Relaxed structures from a DFT study of the aqueous cleavage of the Si-O bond of SiF3-OSi(OSiH3)3 (a cluster model of SiO2) by OH⁻; 3 further explicit waters

They can include metastable forms and fragments. Learned potentials proposed many of the starting structures.

The reactants' complex (3 F, 16 H, 8 O and 5 Si atoms, charge -1, singlet), relaxed in B3LYP-D4 in a continuum of water:
32
pbc="F F F"
F 0.623 2.523 -1.211
Si -0.235 2.455 0.117
F -1.677 3.018 -0.195
F 0.431 3.474 1.132
O -0.295 1 0.73
Si 0.324 -0.473 1.083
O -0.755 -1.576 0.633
Si -0.995 -3.02 -0.147
O 0.609 -0.545 2.661
Si 0.788 0.204 4.125
O 1.697 -0.657 0.243
Si 3.339 -0.844 0.429
O -1.546 2.695 -3.542
O -3.29 0.093 -0.361
O 0.757 -0.586 -2.637
O -1.689 0.349 -2.412
H 0.315 -3.576 -0.557
H -1.851 -2.786 -1.328
H -1.668 -3.938 0.799
H -0.104 -0.462 5.099
H 0.427 1.635 3.988
H 2.2 0.07 4.548
H 3.951 -0.62 -0.897
H 3.62 -2.216 0.908
H 3.833 0.149 1.41
H -0.647 3.008 -3.367
H -2.653 0.2 -1.147
H -2.755 -0.338 0.32
H -0.18 -0.217 -2.507
H 1.154 -0.601 -1.753
H -1.593 1.781 -3.092
H -2.136 -0.199 -3.072

The products' complex (3 F, 16 H, 8 O and 5 Si atoms, charge -1, singlet), relaxed in B3LYP-D4 in a continuum of water:
32
pbc="F F F"
F 0.053 3.811 -2.734
Si -0.387 2.381 -1.903
F -1.294 1.948 -3.208
F -0.913 0.964 -1.111
O 1.749 -0.172 -0.067
Si 0.723 -1.418 0.113
O -0.542 -1.047 1.062
Si -2.149 -0.699 1.15
O 0.245 -1.919 -1.348
Si -0.323 -1.653 -2.868
O 1.501 -2.658 0.834
Si 1.283 -3.9 1.896
O 1.207 1.929 -1.819
O -0.315 2.856 1.902
O -1.12 3.285 -0.685
O 2.05 1.527 1.905
H -2.717 -1.531 2.24
H -2.351 0.726 1.492
H -2.836 -1.032 -0.118
H -0.113 -2.907 -3.632
H -1.77 -1.345 -2.838
H 0.428 -0.558 -3.52
H 2.485 -4.762 1.835
H 0.081 -4.686 1.525
H 1.116 -3.369 3.271
H 1.371 1.124 -1.283
H -1.006 2.329 2.331
H 1.9 0.441 0.716
H -1.046 4.24 -0.824
H 2.145 1.105 2.772
H -0.635 2.983 0.975
H 1.18 2.007 1.941

An intermediate (3 F, 16 H, 8 O and 5 Si atoms, charge -1, singlet), relaxed in B3LYP-D4 in a continuum of water:
32
pbc="F F F"
F -1.448 0.771 1.965
Si -0.38 1.873 1.185
F 0.105 2.39 2.66
F 0.683 3.01 0.478
O 0.457 0.627 0.476
Si 0.132 -0.941 0.235
O 1.181 -1.493 -0.884
Si 2.454 -2.549 -0.986
O -1.357 -1.158 -0.36
Si -2.966 -1.196 -0.005
O 0.344 -1.809 1.588
Si 0.24 -1.772 3.235
O -1.628 1.787 -2.43
O -1.647 2.597 0.377
O 0.842 0.558 -2.959
O 2.371 2.39 -1.581
H 1.976 -3.933 -0.759
H 3.477 -2.201 0.028
H 3.015 -2.418 -2.348
H -3.615 -2.067 -1.013
H -3.546 0.163 -0.087
H -3.18 -1.759 1.348
H -1.175 -1.874 3.659
H 0.996 -2.939 3.744
H 0.839 -0.523 3.757
H -1.599 2.088 -1.501
H 2.542 3.218 -2.056
H -2.514 2.225 0.597
H -0.772 1.324 -2.577
H 0.968 -0.25 -2.43
H 1.425 1.222 -2.518
H 1.78 2.64 -0.839

An intermediate (3 F, 16 H, 8 O and 5 Si atoms, charge -1, singlet), relaxed in B3LYP-D4 in a continuum of water:
32
pbc="F F F"
F 0.772 1.216 3.38
Si 0.192 0.323 2.047
F 0.269 -1.119 2.918
F 1.814 0.164 1.504
O -0.38 -0.421 0.595
Si 0.33 -1.011 -0.711
O 1.16 0.126 -1.54
Si 2.553 0.982 -1.663
O -0.818 -1.577 -1.724
Si -2.381 -1.373 -2.188
O 1.323 -2.266 -0.414
Si 2.582 -2.873 0.449
O 0.254 2.075 1.1
O -3.35 1.162 0.672
O -1.5 2.437 -0.832
O -1.448 0.701 2.471
H 2.51 2.17 -0.775
H 2.681 1.442 -3.066
H 3.722 0.146 -1.305
H -3.288 -1.495 -1.02
H -2.561 -0.035 -2.803
H -2.702 -2.426 -3.178
H 2.185 -3.13 1.852
H 2.966 -4.157 -0.187
H 3.743 -1.954 0.418
H 1.14 2.291 0.767
H -3.677 0.304 0.365
H -2.256 1.937 -0.425
H -1.288 1.969 -1.654
H -0.377 2.186 0.322
H -1.508 1.257 3.258
H -2.661 0.947 1.365

An intermediate (3 F, 16 H, 8 O and 5 Si atoms, charge -1, singlet), relaxed in B3LYP-D4 in a continuum of water:
32
pbc="F F F"
F -1.518 2.4 -1.274
Si -0.501 1.203 -1.896
F -1.88 0.297 -2.334
F -0.416 1.914 -3.424
O -0.785 0.34 -0.031
Si -0.139 -1.094 0.459
O -0.764 -2.312 -0.392
Si -1.799 -2.9 -1.529
O -0.556 -1.275 2.018
Si -0.12 -0.973 3.579
O 1.478 -1.109 0.389
Si 2.778 -1.215 -0.623
O 0.521 -0.15 -2.222
O 0.961 3.047 1.247
O -1.391 1.952 1.907
O 0.849 2.07 -1.223
H -1.271 -2.619 -2.884
H -1.876 -4.367 -1.331
H -3.145 -2.308 -1.367
H -1.335 -0.607 4.34
H 0.865 0.133 3.632
H 0.48 -2.198 4.159
H 3.89 -1.74 0.21
H 3.174 0.119 -1.127
H 2.534 -2.157 -1.735
H 0.108 -0.805 -2.8
H 1.04 4.009 1.174
H -0.564 2.49 1.775
H -2.125 2.552 1.706
H -1.105 0.975 0.694
H 1.685 1.62 -1.403
H 0.93 2.71 0.304
